Relaxed structures from a DFT study of W on Hf's site in free-standing monolayer 1T-HfSe2

They can include metastable forms and reference structures, such as a clean host or a free molecule. Learned potentials proposed many of the starting structures, and made any amorphous part.

A slab (Hf35Se72W, net moment 2 μB), relaxed in HSE06:
108
Lattice="22.623 0 0 -11.3115 19.5921 0 0 0 19" pbc="T T F"
Se 1.824 1.047 7.91
Se 5.645 1.081 7.923
Se 9.428 1.085 7.939
Se 13.212 1.083 7.95
Se -0.013 4.335 7.924
Se 3.762 4.34 7.922
Se 7.541 4.349 7.934
Se 18.871 4.326 7.944
Se 11.318 4.351 7.945
Se -1.883 7.607 7.937
Se 1.886 7.611 7.929
Se 5.657 7.616 7.938
Se 9.431 7.62 7.945
Se 16.974 7.61 7.944
Se -3.771 10.88 7.936
Se 0.006 10.88 7.933
Se 3.777 10.886 7.938
Se 7.548 10.894 7.949
Se 15.08 10.891 7.945
Se -5.661 14.152 7.939
Se -1.882 14.151 7.934
Se 1.896 14.152 7.941
Se 13.185 14.175 7.945
Se -7.559 17.406 7.925
Se -3.773 17.414 7.931
Se 0.008 17.414 7.939
Se 20.82 1.036 7.97
Se 17.003 1.073 7.966
Se 15.095 4.347 7.95
Se 13.203 7.619 7.951
Se 11.316 10.893 7.951
Se 5.67 14.164 7.952
Se 9.436 14.182 7.968
Se 3.793 17.415 7.952
Se 7.577 17.432 7.968
Se 11.31 17.506 7.97
Hf 3.713 0 9.455
Hf 7.523 0 9.488
Hf 1.861 3.205 9.455
Hf 16.975 3.248 9.506
Hf -1.875 3.251 9.502
Hf 5.644 3.253 9.475
Hf 9.424 3.259 9.494
Hf 13.201 3.258 9.501
Hf -3.763 6.522 9.497
Hf 0.017 6.514 9.489
Hf 3.765 6.507 9.487
Hf 7.537 6.526 9.493
Hf 11.313 6.527 9.504
Hf 15.086 6.524 9.508
Hf -5.65 9.792 9.497
Hf -1.876 9.789 9.486
Hf 1.894 9.79 9.493
Hf 5.66 9.794 9.497
Hf 9.425 9.797 9.5
Hf 13.195 9.798 9.508
Hf -7.538 13.061 9.499
Hf -3.766 13.064 9.487
Hf 0.007 13.06 9.489
Hf 3.782 13.061 9.5
Hf 7.556 13.08 9.508
Hf 11.303 13.072 9.508
Hf -9.423 16.331 9.503
Hf -5.652 16.34 9.491
Hf -1.879 16.33 9.494
Hf 1.897 16.329 9.5
Hf 5.676 16.333 9.521
Hf 9.459 16.384 9.546
W -11.305 19.583 9.497
Hf 0.004 19.59 9.498
Hf 3.796 19.588 9.509
Hf 7.606 19.587 9.545
Se 0.009 2.081 11.027
Se 3.744 2.157 11.031
Se 7.527 2.174 11.044
Se 1.884 5.407 11.03
Se 5.65 5.426 11.044
Se 0.003 8.696 11.044
Se 3.771 8.695 11.045
Se -1.883 11.969 11.043
Se 1.888 11.969 11.048
Se -3.775 15.24 11.045
Se 0.001 15.236 11.049
Se -5.682 18.514 11.032
Se -1.891 18.504 11.046
Se -9.5 18.554 11.033
Se 11.311 2.174 11.056
Se 15.091 2.175 11.065
Se 18.877 2.182 11.075
Se -1.867 5.417 11.053
Se 9.424 5.437 11.053
Se 13.201 5.438 11.06
Se 16.98 5.437 11.058
Se -3.761 8.699 11.05
Se 7.542 8.702 11.055
Se 11.313 8.707 11.061
Se 15.09 8.708 11.058
Se -5.654 11.979 11.051
Se 5.661 11.971 11.056
Se 9.432 11.976 11.066
Se 13.203 11.98 11.059
Se 3.777 15.238 11.06
Se 7.555 15.246 11.075
Se -7.551 15.262 11.055
Se 11.333 15.251 11.076
Se 1.891 18.503 11.056
Se 5.674 18.507 11.075
Se 9.496 18.538 11.09

A slab (Hf35Se72W, charge +2), relaxed in rev-vdW-DF2:
108
Lattice="22.4991 0 0 -11.2495 19.4848 0 0 0 19" pbc="T T F"
Se 1.805 1.019 7.9
Se 5.593 1.109 7.923
Se 9.353 1.101 7.933
Se 13.119 1.094 7.932
Se 16.894 1.076 7.922
Se 0.052 4.285 7.931
Se 15.003 4.327 7.945
Se 18.742 4.331 7.905
Se 5.622 7.543 7.934
Se -1.889 7.551 7.906
Se 1.877 7.555 7.914
Se 16.86 7.578 7.932
Se -3.763 10.81 7.903
Se -0.008 10.814 7.889
Se 3.759 10.818 7.904
Se 7.502 10.81 7.928
Se 11.249 10.83 7.947
Se 14.971 10.838 7.926
Se -5.645 14.061 7.892
Se -1.882 14.074 7.882
Se 1.877 14.073 7.89
Se 5.632 14.084 7.908
Se 9.383 14.092 7.931
Se 13.09 14.087 7.882
Se -3.748 17.343 7.899
Se 0.01 17.336 7.903
Se 3.769 17.332 7.908
Se 7.537 17.323 7.916
Se -7.501 17.359 7.906
Se 20.742 1.036 7.977
Se 3.732 4.273 7.958
Se 7.497 4.326 7.966
Se 11.248 4.334 7.961
Se 9.373 7.575 7.958
Se 13.116 7.576 7.956
Se 11.244 17.469 7.982
Hf 20.583 3.219 9.43
Hf -5.611 16.215 9.437
Hf 13.132 16.156 9.41
W 0.309 0.002 9.513
Hf 3.865 0.002 9.499
Hf 11.289 -0.001 9.5
Hf 15.039 -0.001 9.498
Hf 18.798 0.001 9.491
Hf 13.122 3.245 9.528
Hf 16.858 3.245 9.507
Hf 9.383 3.26 9.547
Hf -0.035 6.505 9.471
Hf 3.77 6.533 9.496
Hf 7.514 6.498 9.542
Hf 11.269 6.495 9.543
Hf 14.999 6.499 9.525
Hf 18.754 6.483 9.519
Hf 1.863 9.736 9.462
Hf 9.368 9.727 9.526
Hf 13.114 9.748 9.533
Hf 16.877 9.717 9.499
Hf -1.881 9.756 9.472
Hf 5.626 9.767 9.495
Hf -7.478 12.951 9.502
Hf -3.736 12.987 9.458
Hf 0.018 12.989 9.458
Hf 3.748 12.987 9.471
Hf 7.503 13.002 9.475
Hf 11.214 12.978 9.52
Hf -1.868 16.223 9.455
Hf 1.872 16.238 9.471
Hf 5.61 16.239 9.484
Hf 9.338 16.265 9.547
Hf -3.683 19.482 9.501
Hf 1.887 3.326 9.578
Hf 5.642 3.269 9.565
Se -0.013 2.027 11.013
Se 0 8.651 11.048
Se -1.876 11.907 11.041
Se 1.868 11.907 11.042
Se -7.521 15.209 11.038
Se -3.753 15.157 11.035
Se -0.001 15.15 11.04
Se 9.491 18.446 11.009
Se 3.748 2.127 11.094
Se 7.502 2.141 11.102
Se 11.261 2.147 11.098
Se 15.021 2.152 11.087
Se 18.79 2.159 11.07
Se -1.868 5.388 11.056
Se 1.839 5.394 11.111
Se 5.603 5.423 11.107
Se 9.367 5.41 11.118
Se 13.128 5.411 11.109
Se 16.883 5.398 11.086
Se 3.722 8.646 11.07
Se -3.749 8.672 11.068
Se 7.486 8.675 11.095
Se 11.242 8.671 11.109
Se 15.008 8.666 11.092
Se -5.628 11.939 11.063
Se 5.612 11.906 11.063
Se 9.361 11.935 11.088
Se 13.125 11.929 11.081
Se 3.757 15.157 11.051
Se 7.498 15.157 11.083
Se 11.298 15.196 11.059
Se -5.657 18.374 11.077
Se -1.895 18.382 11.069
Se 1.872 18.39 11.066
Se 5.65 18.408 11.069
Se -9.445 18.456 11.106

A slab (Hf35Se72W, charge +1, net moment 1 μB), relaxed in rev-vdW-DF2:
108
Lattice="22.4991 0 0 -11.2495 19.4848 0 0 0 19" pbc="T T F"
Se 1.767 1.013 7.942
Se 5.598 1.112 7.889
Se 9.351 1.101 7.934
Se 13.116 1.095 7.944
Se 16.879 1.085 7.938
Se 0.015 4.294 7.935
Se 3.728 4.308 7.95
Se 18.751 4.325 7.941
Se -1.878 7.554 7.936
Se 1.859 7.566 7.933
Se 5.616 7.573 7.944
Se 16.86 7.578 7.946
Se -3.756 10.81 7.922
Se -0.003 10.819 7.92
Se 3.748 10.825 7.929
Se 7.5 10.834 7.943
Se 14.973 10.835 7.933
Se -5.639 14.058 7.901
Se -1.88 14.075 7.903
Se 1.878 14.077 7.919
Se 5.627 14.091 7.93
Se 9.384 14.104 7.948
Se 13.088 14.08 7.888
Se -7.511 17.326 7.889
Se -3.745 17.341 7.901
Se 0.009 17.334 7.92
Se 3.769 17.336 7.933
Se 7.541 17.325 7.933
Se 11.257 17.447 7.94
Se 20.717 1.03 7.991
Se 7.494 4.33 7.952
Se 11.246 4.337 7.963
Se 15.003 4.328 7.957
Se 9.369 7.58 7.954
Se 13.116 7.576 7.962
Se 11.247 10.829 7.95
Hf 3.826 0.033 9.422
Hf -5.625 16.237 9.438
Hf 13.134 16.155 9.421
Hf 7.546 0.001 9.501
Hf 11.279 0.005 9.507
Hf 18.793 0.028 9.485
Hf 1.823 3.215 9.545
Hf 13.116 3.247 9.534
Hf 20.624 3.195 9.488
Hf 5.606 3.28 9.526
Hf 9.36 3.261 9.54
Hf 16.862 3.255 9.527
Hf -3.728 6.466 9.526
Hf -0.009 6.485 9.516
Hf 3.733 6.481 9.5
Hf 7.494 6.51 9.522
Hf 11.255 6.493 9.543
Hf 14.997 6.503 9.533
Hf -1.877 9.745 9.496
Hf 1.876 9.731 9.504
Hf 5.611 9.749 9.51
Hf 9.359 9.74 9.521
Hf 13.107 9.748 9.538
Hf 16.885 9.714 9.507
Hf -7.477 12.95 9.5
Hf -3.74 12.994 9.475
Hf 0.016 12.98 9.487
Hf 3.76 12.994 9.503
Hf 7.503 13.009 9.497
Hf 11.213 12.989 9.523
Hf -1.874 16.225 9.473
Hf 1.871 16.237 9.493
Hf 5.628 16.25 9.511
Hf 9.377 16.296 9.545
Hf 3.784 19.481 9.524
W -11.038 19.361 9.587
Se -7.522 15.21 11.043
Se -3.763 15.163 11.043
Se -5.685 18.394 11.043
Se -0.009 2.061 11.066
Se 3.743 2.108 11.073
Se 7.482 2.152 11.084
Se 11.247 2.155 11.098
Se 15.008 2.163 11.099
Se 18.771 2.152 11.093
Se -1.876 5.392 11.088
Se 1.862 5.382 11.092
Se 5.6 5.41 11.099
Se 9.355 5.417 11.108
Se 13.118 5.416 11.112
Se 16.88 5.406 11.101
Se -3.755 8.675 11.083
Se -0.004 8.651 11.077
Se 3.738 8.656 11.081
Se 7.488 8.667 11.098
Se 11.237 8.675 11.107
Se 15.006 8.667 11.098
Se -5.634 11.941 11.072
Se -1.881 11.911 11.061
Se 1.866 11.913 11.071
Se 5.623 11.921 11.08
Se 9.364 11.931 11.096
Se 13.126 11.928 11.082
Se -0.006 15.159 11.059
Se 3.756 15.163 11.073
Se 7.519 15.182 11.09
Se 11.296 15.187 11.072
Se -9.431 18.435 11.112
Se -1.909 18.394 11.072
Se 1.86 18.399 11.081
Se 5.643 18.413 11.084
Se 9.459 18.464 11.063

A slab (Hf35Se72W, net moment 2 μB), relaxed in rev-vdW-DF2:
108
Lattice="22.4991 0 0 -11.2495 19.4848 0 0 0 19" pbc="T T F"
Se 1.789 1.034 7.944
Se 20.712 1.035 7.942
Se 5.593 1.081 7.931
Se 9.365 1.087 7.934
Se 13.133 1.086 7.932
Se 16.906 1.082 7.928
Se 0.001 4.284 7.945
Se 7.49 4.321 7.942
Se 11.249 4.329 7.944
Se 15.009 4.322 7.941
Se -1.867 7.556 7.936
Se 1.867 7.556 7.935
Se 5.616 7.567 7.938
Se 9.373 7.576 7.937
Se 13.126 7.576 7.937
Se 16.883 7.568 7.939
Se -3.75 10.82 7.925
Se 0 10.813 7.926
Se 3.749 10.82 7.923
Se 7.502 10.829 7.927
Se 11.25 10.834 7.926
Se 14.998 10.83 7.929
Se -5.631 14.08 7.917
Se -1.88 14.069 7.919
Se 1.878 14.069 7.917
Se 5.63 14.079 7.913
Se 9.382 14.098 7.909
Se 13.118 14.098 7.911
Se -7.509 17.349 7.906
Se -3.759 17.327 7.924
Se -0.001 17.327 7.921
Se 3.758 17.327 7.92
Se 7.509 17.348 7.902
Se 11.25 17.408 7.895
Se 3.723 4.302 7.952
Se 18.776 4.303 7.951
W -0.001 0.002 9.501
Hf 3.745 0 9.505
Hf 7.497 0 9.502
Hf 11.249 0 9.502
Hf 15.001 0 9.499
Hf 18.754 -0.002 9.5
Hf 1.846 3.179 9.538
Hf 20.656 3.178 9.537
Hf 5.61 3.253 9.514
Hf 9.37 3.252 9.519
Hf 13.13 3.253 9.517
Hf 16.891 3.253 9.512
Hf -3.731 6.47 9.513
Hf 0 6.46 9.521
Hf 3.731 6.471 9.513
Hf 7.492 6.503 9.507
Hf 11.249 6.501 9.515
Hf 15.007 6.502 9.507
Hf -5.625 9.742 9.503
Hf -1.875 9.727 9.504
Hf 1.875 9.727 9.502
Hf 5.625 9.742 9.5
Hf 9.374 9.757 9.5
Hf 13.126 9.757 9.501
Hf -3.757 12.982 9.498
Hf 0 12.984 9.49
Hf 3.756 12.981 9.495
Hf 7.517 13.013 9.49
Hf 11.25 13.023 9.482
Hf 14.981 13.014 9.492
Hf -5.641 16.23 9.492
Hf -1.88 16.232 9.487
Hf 1.879 16.232 9.484
Hf 5.64 16.23 9.487
Hf -9.407 16.306 9.462
Hf 9.405 16.303 9.459
Se 7.527 15.183 11.048
Se -0.001 2.076 11.105
Se 3.739 2.138 11.099
Se 18.759 2.136 11.096
Se 7.491 2.158 11.082
Se 11.25 2.158 11.082
Se 15.008 2.157 11.08
Se -1.867 5.385 11.092
Se 1.868 5.386 11.093
Se 5.619 5.405 11.088
Se 9.37 5.416 11.086
Se 13.129 5.415 11.085
Se 16.88 5.404 11.088
Se -3.748 8.654 11.077
Se 0 8.65 11.077
Se 3.748 8.655 11.075
Se 7.5 8.665 11.079
Se 11.249 8.672 11.078
Se 14.999 8.664 11.08
Se -5.634 11.917 11.067
Se -1.876 11.908 11.068
Se 1.877 11.909 11.066
Se 5.634 11.917 11.064
Se 9.382 11.929 11.067
Se 13.115 11.929 11.068
Se -7.528 15.182 11.052
Se -3.76 15.163 11.064
Se 0.001 15.156 11.06
Se 3.761 15.163 11.06
Se 11.248 15.202 11.055
Se -9.463 18.449 11.059
Se -5.656 18.403 11.075
Se -1.884 18.398 11.071
Se 1.885 18.398 11.069
Se 5.657 18.402 11.071
Se 9.462 18.449 11.057

A slab (Hf35Se72W, charge -1, net moment 3 μB), relaxed in rev-vdW-DF2:
108
Lattice="22.4991 0 0 -11.2495 19.4848 0 0 0 19" pbc="T T F"
Se 1.804 1.041 7.901
Se 20.694 1.042 7.9
Se 5.593 1.07 7.928
Se 9.366 1.077 7.931
Se 13.133 1.077 7.933
Se 16.905 1.071 7.929
Se 0 4.301 7.919
Se 3.724 4.309 7.927
Se 7.489 4.324 7.925
Se 11.25 4.328 7.93
Se 15.01 4.324 7.927
Se 18.775 4.309 7.928
Se -1.866 7.565 7.931
Se 1.866 7.565 7.93
Se 5.616 7.573 7.93
Se 9.373 7.578 7.929
Se 13.126 7.578 7.929
Se 16.883 7.573 7.931
Se -3.748 10.826 7.93
Se 0 10.82 7.933
Se 3.748 10.826 7.93
Se 7.499 10.835 7.93
Se 11.25 10.837 7.924
Se 15 10.835 7.93
Se -5.631 14.086 7.931
Se -1.879 14.075 7.933
Se 1.879 14.075 7.933
Se 5.631 14.087 7.931
Se 9.38 14.105 7.927
Se 13.119 14.106 7.928
Se -7.525 17.334 7.92
Se -3.765 17.318 7.931
Se 0 17.318 7.931
Se 3.765 17.319 7.932
Se 7.525 17.334 7.92
Se 11.25 17.399 7.9
W -0.001 0.001 9.501
Hf 3.652 0 9.501
Hf 7.46 0 9.501
Hf 11.25 0 9.503
Hf 15.041 0.001 9.504
Hf 18.846 0.001 9.5
Hf -1.827 3.163 9.5
Hf 1.826 3.164 9.499
Hf 5.594 3.23 9.486
Hf 9.364 3.239 9.496
Hf 13.134 3.238 9.498
Hf 16.903 3.232 9.487
Hf -3.729 6.46 9.501
Hf 0.001 6.461 9.516
Hf 3.73 6.461 9.502
Hf 7.487 6.491 9.495
Hf 11.25 6.495 9.502
Hf 15.012 6.492 9.497
Hf -5.625 9.743 9.501
Hf -1.878 9.73 9.508
Hf 1.877 9.73 9.508
Hf 5.625 9.743 9.501
Hf 9.372 9.755 9.495
Hf 13.128 9.757 9.495
Hf -7.519 13.026 9.501
Hf -3.763 12.995 9.508
Hf 0 12.99 9.502
Hf 3.762 12.994 9.508
Hf 7.521 13.025 9.501
Hf 11.249 13.024 9.486
Hf -1.886 16.246 9.508
Hf 1.883 16.247 9.508
Hf -5.656 16.256 9.517
Hf 5.653 16.254 9.517
Hf 9.421 16.323 9.5
Hf 13.074 16.32 9.501
Se 0 2.085 11.099
Se 3.724 2.15 11.082
Se 7.483 2.166 11.072
Se 11.249 2.167 11.075
Se 15.015 2.167 11.074
Se 18.776 2.15 11.082
Se -1.869 5.379 11.074
Se 1.87 5.379 11.074
Se 5.618 5.398 11.072
Se 9.37 5.41 11.071
Se 13.129 5.411 11.072
Se 16.881 5.398 11.073
Se -3.75 8.65 11.073
Se 0 8.647 11.078
Se 3.75 8.65 11.072
Se 7.502 8.659 11.073
Se 11.25 8.666 11.07
Se 14.998 8.659 11.073
Se -5.634 11.912 11.073
Se -1.877 11.906 11.074
Se 1.877 11.906 11.075
Se 5.634 11.912 11.072
Se 9.384 11.921 11.072
Se 13.115 11.92 11.072
Se -7.526 15.176 11.075
Se -3.761 15.161 11.078
Se 0 15.157 11.075
Se 3.761 15.162 11.079
Se 7.527 15.177 11.074
Se 11.25 15.184 11.082
Se -9.446 18.443 11.1
Se -5.657 18.415 11.074
Se -1.884 18.408 11.073
Se 1.883 18.408 11.074
Se 5.657 18.415 11.075
Se 9.445 18.443 11.099
